Relaxed structures: amorphous As40Se48Te12

A learned potential made each cell by melting and quenching, and set its density. DFT then relaxed only the atoms.

A cell of the glass (As32Se39Te10), relaxed in r2SCAN-D3:
81
Lattice="13.58 0 0 0 13.58 0 0 0 13.58" pbc="T T T"
Se 13.323 4.252 0.486
Se 9.157 12.867 0.516
As 8 1.445 0.665
Se 11.304 7.628 0.695
As 1.747 0.714 0.905
As 1.164 7.806 0.915
As 4.966 7.038 1.039
Se 4.958 12.95 0.953
Te 12.735 0.318 1.117
As 10.02 2.778 1.237
Se 8.756 4.833 1.347
Te 2.128 4.274 1.535
As 2.817 12.249 1.827
Se 8.86 9.623 2.066
As 12.83 8.084 2.533
Se 12.844 10.473 2.542
As 8.211 11.916 2.49
Te 5.283 9.098 2.626
Se 5.404 5.244 2.664
Se 1.891 2.079 2.887
Te 6.98 1.563 3.076
Se 3.258 8.111 3.817
Se 11.948 4.909 4.01
Se 8.479 3.363 4.153
Te 9.918 12.637 4.412
As 8.488 9.273 4.469
As 4.319 6.082 4.602
Se 8.188 6.884 4.637
Te 12.224 2.49 4.671
As 11.892 10.947 4.741
Se 5.417 12.685 5.098
Se 10.717 8.927 5.278
As 9.855 2.237 5.84
Te 4.329 2.768 5.793
Se 1.296 6.004 5.878
As 6.165 7.227 5.865
As 1.938 0.187 5.994
As 5.092 10.488 6.028
As 12.488 6.103 6.057
Se 1.554 11.453 6.323
As 4.287 0.382 6.807
As 6.476 3.363 7.261
Se 9.879 4.155 7.305
As 12.31 4.208 7.649
Se 6.148 5.715 7.715
Te 7.136 10.728 7.677
Se 3.157 8.541 7.795
As 3.429 10.896 7.817
Se 1.827 4.954 7.991
Se 11.658 12.995 8.05
Se 1.278 1.32 8.1
Se 8.345 0.714 8.649
Te 0.714 8.737 8.642
Se 9.353 7.443 8.741
As 10.139 11.15 9.059
As 7.238 8.59 9.207
As 0.386 13.074 9.298
Se 5.483 2.846 9.385
Se 12.105 5.592 9.658
As 0.875 6.28 9.814
As 10.195 13.452 9.941
Se 11.873 10.051 10.318
As 7.285 1.702 10.578
Se 2.082 3.625 10.649
As 10.264 8.227 10.817
Se 8.393 9.844 10.96
Se 6.155 13.19 11.017
Se 13.372 0.948 11.076
Se 3.85 7.049 11.051
As 6 6.021 11.399
Se 2.907 12.047 11.567
As 4.283 0.3 12.348
As 2.874 5.112 12.263
Te 8.969 5.109 12.378
Se 10.626 3.089 12.483
Se 12.607 12.707 12.468
Se 5.108 4.277 12.81
As 13.11 6.484 13.127
Se 0.732 9.728 13.098
Se 6.93 7.398 13.257
As 2.939 10.608 13.504

A cell of the glass (As32Se38Te9), relaxed in r2SCAN-D3:
79
Lattice="13.4513 0 0 0 13.4513 0 0 0 13.4513" pbc="T T T"
Te 11.21 9.398 0.027
Se 8.568 5.163 0.089
Se 12.375 12.693 0.205
As 10.929 4.609 0.283
As 5.08 0.303 0.403
Te 1.45 12.215 0.404
As 8.314 0.875 0.942
Se 2.281 5.918 0.891
As 4.688 5.946 0.894
Se 3.605 1.993 1.247
Se 3.442 9.572 1.236
As 5.44 8.289 1.499
As 1.873 0.655 2.207
Se 10.619 7.761 2.218
Se 6.594 13.373 2.315
As 8.626 5.725 2.415
As 12.739 6.653 2.457
As 10.3 3.867 2.562
Se 12.157 0.723 2.744
Se 6.753 3.893 2.958
Se 0.507 10.003 3.362
Te 4.723 5.416 3.469
As 2.863 9.657 3.632
As 8.442 10.111 3.561
As 10.019 13.388 3.557
Se 3.095 12.612 3.719
Se 12.037 4.811 3.875
Se 10.56 11.148 4.172
Se 2.416 7.347 4.455
As 0.062 7.899 4.481
As 12.784 1.349 5.046
Se 5.138 1.604 5.148
Se 6.895 11.09 5.134
As 7.029 2.977 5.288
Te 8.978 8.172 5.28
Te 2.093 4 5.44
Se 10.46 1.119 5.627
As 2.263 0.132 5.812
Se 0.054 12.74 6.045
Se 5.892 4.6 6.693
As 4.066 3.087 6.974
As 7.608 9.664 6.957
Se 2.438 10.169 7.016
Se 0.217 3.5 7.1
Te 9.851 4.272 7.437
As 3.506 12.237 7.552
As 9.441 11.177 7.837
Te 7.85 0.989 7.865
Te 0.228 5.794 8.382
As 9.741 7.612 8.408
Se 11.12 9.585 8.506
As 2.959 8.501 8.703
Se 3.609 5.175 8.854
As 11.134 5.715 9.194
Se 11.579 1.369 9.263
As 9.413 2.504 9.335
Se 2.03 12.826 9.37
As 2.216 1.791 9.544
As 6.608 6.799 9.633
Se 6.75 12.972 9.626
Se 0.717 8.653 9.733
As 8.252 11.137 10.026
Se 4.313 9.702 10.264
Se 4.423 1.821 10.506
Se 6.818 4.593 10.585
Se 8.66 7.645 10.566
As 12.44 2.982 10.856
As 4.427 4.244 10.869
As 9.665 12.759 11.264
As 5.056 7.687 11.411
Te 11.995 11.431 11.393
Se 0.946 1.804 11.599
Se 11.92 7.487 11.98
Se 1.673 5.784 12.066
As 0.818 8.04 12.077
Se 11.119 2.398 12.813
Se 6.636 1.875 12.94
Se 6.548 8.821 12.883
Se 8.689 12.146 13.367

A cell of the glass (As32Se38Te10), relaxed in r2SCAN-D3:
80
Lattice="13.5206 0 0 0 13.5206 0 0 0 13.5206" pbc="T T T"
Se 9.508 7.315 0.026
Se 5.757 5.323 0.655
As 9.013 10.847 0.943
Te 2.33 2.552 1.031
Se 2.296 12.152 1.005
As 0.65 7.967 1.109
Se 11.427 10.822 1.068
Se 12.796 3.412 1.304
As 5.612 0.668 1.525
As 5.024 10.524 1.513
Te 10.263 3.89 1.57
Se 1.907 6.118 1.993
As 4.779 7.013 2.093
As 1.441 0.482 2.302
Se 6.412 8.778 2.501
As 2.772 10.535 2.737
Se 6.325 12.185 2.72
Se 6.881 2.284 2.847
As 0.313 4.707 3.096
As 11.847 13.444 3.095
As 11.95 9.83 3.264
Se 12.295 6.529 3.363
Se 9.451 13.468 3.546
Se 8.459 5.746 3.785
Se 3.328 0.595 3.872
As 4.936 3.378 3.889
Se 9.674 9.354 3.922
As 10.628 4.847 3.974
Se 5.244 5.807 4.168
As 3.806 11.884 4.546
Se 12.618 11.732 4.587
Se 12.299 1.675 4.73
As 9.918 2 4.671
Se 3.765 8.64 5.701
As 1.819 7.218 5.95
As 8.216 5.91 6.211
As 7.415 8.27 6.164
Se 13.398 8.633 6.181
As 9.864 8.955 6.303
Te 5.87 3.111 6.378
As 7.285 0.795 6.578
Se 10.464 6.632 6.689
Te 2.18 11.921 6.657
Se 1.991 2.39 6.779
As 3.852 0.936 6.932
Se 9.56 1.311 6.993
Se 5.794 11.238 7.069
As 3.794 10.063 7.68
Se 3.954 5.24 8.099
As 2.226 6.892 8.37
Se 0.5 5.218 8.664
Te 6.978 7.99 8.735
Te 0.142 9.407 8.669
As 2.29 3.587 8.907
As 7.241 10.591 8.898
Te 6.964 0.847 9.176
Se 4.358 0.967 9.32
Se 13.17 1.922 9.65
As 0.823 13.387 9.844
Te 11.213 9.555 9.901
Se 10.987 12.075 10.007
Te 9.415 3.112 10.139
Se 6.102 4.618 10.684
Te 5.726 10.899 11.019
As 9.411 6.093 11.438
Se 11.21 4.446 11.506
As 1.554 7.14 11.519
As 12.874 12.253 11.528
Se 2.219 0.773 11.633
As 0.402 2.286 12.046
Se 2.641 5.002 12.008
As 7.991 4.16 12.105
As 4.802 6.095 12.083
Se 6.691 8.859 12.167
As 9.064 9.385 12.411
Se 13.016 6.949 12.741
Se 6.941 0.324 13.032
Se 12.403 0.594 12.956
Se 2.522 8.642 13.199
Se 9.11 13.072 13.423

A cell of the glass (As32Se38Te9), relaxed in r2SCAN-D3:
79
Lattice="13.4513 0 0 0 13.4513 0 0 0 13.4513" pbc="T T T"
As 0.968 11.047 0.019
Se 10.722 10.104 0.061
As 8.856 0.354 0.38
Te 2.636 6.905 0.416
Se 5.218 0.438 0.485
As 4.724 2.815 0.466
Se 7.055 10.882 0.533
As 11.586 2.483 0.794
As 8.184 7.46 0.985
Se 5.911 8.14 1.581
As 8.939 9.783 1.605
Se 1.213 3.57 1.735
Se 9.614 2.839 1.996
Se 0.662 10.185 2.254
As 3.15 2.347 2.389
As 13.215 1.859 2.619
Te 11.462 6.623 2.738
Se 5.062 6.317 2.875
As 2.968 9.961 3.026
Se 8.864 6.385 3.087
Te 3.42 12.562 3.233
As 6.479 3.452 3.724
Te 1.336 6.264 3.979
As 9.361 12.985 3.973
As 11.419 10.062 4.144
Se 4.144 3.676 4.227
Se 11.621 12.496 4.562
Se 6.715 1.422 4.869
Te 12.392 2.936 4.855
As 12.4 5.594 4.936
As 5.799 7.225 5.011
As 9.14 1.716 5.138
Se 9.248 9.549 5.106
Se 6.271 11.389 5.192
Se 1.981 13.266 5.237
Se 2.612 9.832 5.382
Te 7.471 5.182 5.743
As 8.547 11.687 5.942
Se 12.753 9.248 5.962
As 2.065 7.603 6.134
As 3.794 0.573 6.643
Se 4.198 6.557 6.649
As 5.482 10.188 7.13
Se 2.891 2.678 7.387
Se 9.298 1.075 7.497
Se 13.438 0.541 7.746
Se 6.268 4.085 7.709
Se 7.549 9.108 7.809
As 11.23 9.226 7.831
As 9.919 3.296 8.058
Se 11.033 11.58 8.235
Se 0.399 4.377 8.338
Se 3.532 12.804 8.73
As 5.828 11.969 8.816
As 1.2 2.198 9.039
Te 1.297 10.385 9.021
As 8.032 4.197 9.398
Se 12.901 8.66 9.47
As 12.981 12.35 9.462
As 12.127 5.058 9.893
As 6.609 8.408 9.905
Se 2.956 6.116 10.122
Se 11.013 2.943 10.184
Se 5.205 10.307 10.45
As 4.426 4.104 10.53
Te 7.006 2.143 10.64
Se 8.593 8.488 11.276
As 9.727 10.641 11.408
As 4.236 7.254 11.753
Se 5.792 5.398 12.014
As 7.893 12.148 12.146
Se 3.024 2.934 12.244
Se 12.793 4.988 12.212
As 3.439 13.111 12.423
Te 0.209 7.332 12.77
Se 8.294 2.592 13.074
Se 3.333 10.758 13.207
Se 11.225 0.228 13.339
Se 1.273 0.045 13.405

A cell of the glass (As32Se39Te10), relaxed in r2SCAN-D3:
81
Lattice="13.58 0 0 0 13.58 0 0 0 13.58" pbc="T T T"
As 4.403 11.892 0.007
Te 8.539 6.559 0.11
Se 1.604 6.98 0.484
Se 4.149 4.571 0.579
As 10.807 13.293 0.69
Se 5.131 7.911 1.29
As 9.272 11.502 1.444
Se 8.064 1.895 1.455
As 0.186 8.521 1.714
As 1.398 13.517 1.659
As 11.813 6.977 1.794
As 3.819 2.668 1.965
As 3.398 6.377 1.984
Te 7.248 13.109 1.992
Se 1.438 2.281 2.176
As 3.716 12.858 2.177
Se 11.381 3.365 2.837
Se 11.923 13.46 2.804
Te 2.83 10.515 3.006
Se 9.45 4.67 3.21
As 6.493 7.84 3.3
Se 10.41 8.298 3.272
Se 6.801 10.24 3.548
As 10.576 1.427 4.028
Te 0.892 8.199 4.223
As 3.798 3.488 4.356
Se 5.839 4.764 4.503
As 10.589 6.3 4.614
Se 0.723 5.65 4.7
As 4.736 10.263 4.855
Se 4.977 1.491 5.137
As 7.07 2.709 5.072
Se 4.806 7.842 5.054
Se 9.621 12.151 5.472
Se 12.325 1.273 5.705
Se 12.593 10.975 5.877
Se 2.476 12.764 6.036
As 7.875 0.014 6.231
As 8.678 6.449 6.153
Se 9.065 8.746 6.646
As 11.46 12.876 6.86
As 0.298 5.594 7.073
As 1.105 11.041 7.073
Se 6.305 12.064 7.195
Se 1.715 7.486 7.522
Se 11.929 6.928 7.607
Te 7.382 3.329 7.679
Se 10.177 5.295 7.702
Te 1.38 2.422 7.759
Se 3.526 3.74 7.956
Te 9.042 1.199 8.248
As 2.585 0.171 8.261
As 7.458 8.693 8.413
As 7.705 11.092 8.888
Se 0.522 12.577 8.852
Se 4.081 10.317 9.136
As 4.522 6.74 9.439
Te 0.991 8.206 9.882
Se 3.302 4.777 10.087
Se 9.014 8.276 10.213
As 10.798 3.469 10.515
Te 6.232 0.089 10.624
Se 12.676 4.937 10.596
As 5.905 11.011 10.579
Se 11.948 1.345 10.736
As 3.42 8.601 10.721
Se 6.126 6.071 11.123
Se 7.172 2.988 11.418
Te 10.82 11.07 11.473
As 7.261 8.055 11.902
Se 2.997 1.538 12.027
Se 0.284 4.004 12.441
Se 2.34 11.496 12.472
As 8.617 1.66 12.59
As 1.314 0.063 12.753
Se 8.618 10.778 12.814
As 5.051 0.598 12.88
As 12.551 2.07 12.939
Se 10.399 3.454 12.967
Se 10.884 7.501 13.225
Se 12.294 11.566 13.471

A cell of the glass (As32Se39Te10), relaxed in r2SCAN-D3:
81
Lattice="13.58 0 0 0 13.58 0 0 0 13.58" pbc="T T T"
As 3.749 8.412 0.294
Se 1.316 8.584 0.311
Te 1.721 3.042 0.397
Se 10.456 5.445 0.352
Se 4.397 10.652 0.542
Se 10.337 12.522 0.891
As 7.282 10.543 1.044
As 12.545 5.279 1.554
Se 9.739 10.336 1.594
As 7.576 1.522 1.708
Te 5.448 6.064 2.181
Te 7.486 7.949 2.415
As 12.352 7.582 2.545
As 9.709 0.511 2.633
As 1.185 7.988 2.625
Te 2.158 4.452 2.778
As 0.12 1.323 2.863
Se 8.255 3.432 3.124
Te 2.392 0.062 3.34
Se 11.731 3.921 3.365
Se 0.71 10.176 3.613
Se 6.21 4.3 3.863
Se 4.267 9.708 3.9
Se 6.205 13.196 3.888
As 8.494 12.418 4.056
As 0.352 3.303 4.3
As 6.577 9.421 4.464
Se 12.488 0.046 4.554
Te 12.453 7.01 5.096
Se 3.028 6.531 5.464
As 1.027 12.845 5.455
As 6.679 1.238 5.694
As 0.003 9.331 5.757
Se 6.52 7.471 5.917
Se 11.603 10.745 5.994
Se 8.725 0.091 6.156
Te 3.943 10.215 6.362
As 10.208 3.207 6.515
Se 9.644 5.529 6.744
Se 1.57 1.17 6.853
As 1.721 5.282 7.018
As 4.474 7.733 7.114
Se 5.163 0.256 7.398
As 10.604 9.407 7.733
As 7.419 10.946 7.805
Se 12.217 3.373 7.884
As 13.008 1.1 8.027
Se 3.279 3.735 8.059
Se 8.481 2.6 8.156
As 8.109 4.952 8.552
Se 1.581 6.897 8.82
Se 9.558 11.194 8.943
Se 6.572 12.892 8.965
Se 1.62 11.741 9.104
As 12.766 6.769 9.162
Te 6.373 9.011 9.242
Se 12.445 9.184 9.287
As 4.486 5.088 9.608
As 2.292 0.231 10.144
Se 0.24 1.491 10.256
Se 5.819 3.222 10.375
Se 9.558 4.929 10.484
As 9.462 7.278 10.92
Se 10.406 0.573 11.126
As 1.276 10.652 11.228
As 5.37 10.352 11.43
Se 13.139 6.333 11.482
Se 4.125 8.296 11.482
As 8.017 0.819 11.748
Se 3.173 4.978 11.68
Se 12.568 11.307 11.846
As 7.659 9.805 12.303
As 2.334 12.615 12.421
Se 7.662 7.393 12.515
As 5.098 3.873 12.609
As 11.269 7.34 12.666
Te 11.518 1.596 13.129
Se 6.935 12.867 13.241
Se 8.409 2.643 13.3
Se 3.913 1.866 13.553
Te 13.486 12.937 13.569
